Relaxed structures: SrFI on MoS2

In the stack, the two sheets are strained by up to about 3% to share a cell.

The stack (F12I12Mo12S24Sr12), relaxed in r2SCAN+rVV10:
72
Lattice="9.4692 0 0 -3.4685 11.1527 0 0 0 26.766" pbc="T T F"
S 1.554 0.932 7.004
S 4.712 0.931 7.003
S 7.868 0.931 7.006
S -0.101 3.719 7.005
S 3.054 3.72 7.004
S 6.213 3.718 7.003
S -1.757 6.508 7.005
S 1.399 6.507 7.006
S 4.554 6.508 7.005
S -0.256 9.294 7.004
S 2.899 9.296 7.005
S 6.056 9.296 7.003
Mo 1.494 2.784 8.557
Mo 4.65 2.785 8.552
Mo 7.808 2.784 8.557
Mo -0.162 5.573 8.557
Mo 2.995 5.572 8.558
Mo 6.151 5.572 8.554
Mo -1.817 8.36 8.555
Mo 1.339 8.36 8.557
Mo 4.495 8.361 8.556
Mo -0.318 11.148 8.553
Mo 2.839 11.149 8.558
Mo 5.995 11.148 8.555
S 1.557 0.928 10.103
S 4.71 0.935 10.1
S 7.868 0.932 10.113
S -0.102 3.721 10.111
S 3.056 3.718 10.111
S 6.208 3.719 10.101
S -1.76 6.507 10.109
S 1.4 6.508 10.11
S 4.558 6.509 10.107
S -0.257 9.298 10.108
S 2.898 9.296 10.111
S 6.06 9.295 10.101
I 5.046 0.167 13.767
I 1.31 2.032 13.764
I 7.048 3.888 13.767
I 3.308 5.745 13.762
I -0.423 7.605 13.761
I 5.307 9.464 13.768
Sr 7.912 1.099 15.417
Sr 4.177 2.959 15.417
Sr 0.443 4.817 15.417
Sr 6.178 6.676 15.417
Sr 2.443 8.535 15.417
Sr -1.291 10.393 15.417
F 0.31 0.17 16.768
F 3.178 1.1 16.765
F 6.044 2.028 16.769
F -0.558 2.958 16.765
F 2.311 3.888 16.77
F 5.177 4.816 16.765
F -1.425 5.747 16.768
F 1.443 6.676 16.766
F 4.31 7.604 16.769
F -2.292 8.535 16.764
F 0.576 9.464 16.769
F 3.443 10.393 16.766
Sr 5.045 0.17 18.117
Sr 1.31 2.029 18.117
Sr 7.045 3.888 18.117
Sr 3.31 5.746 18.117
Sr -0.424 7.605 18.117
Sr 5.31 9.464 18.117
I 7.912 1.1 19.769
I 4.178 2.958 19.769
I 0.443 4.817 19.769
I 6.178 6.676 19.769
I 2.443 8.535 19.769
I -1.291 10.394 19.769
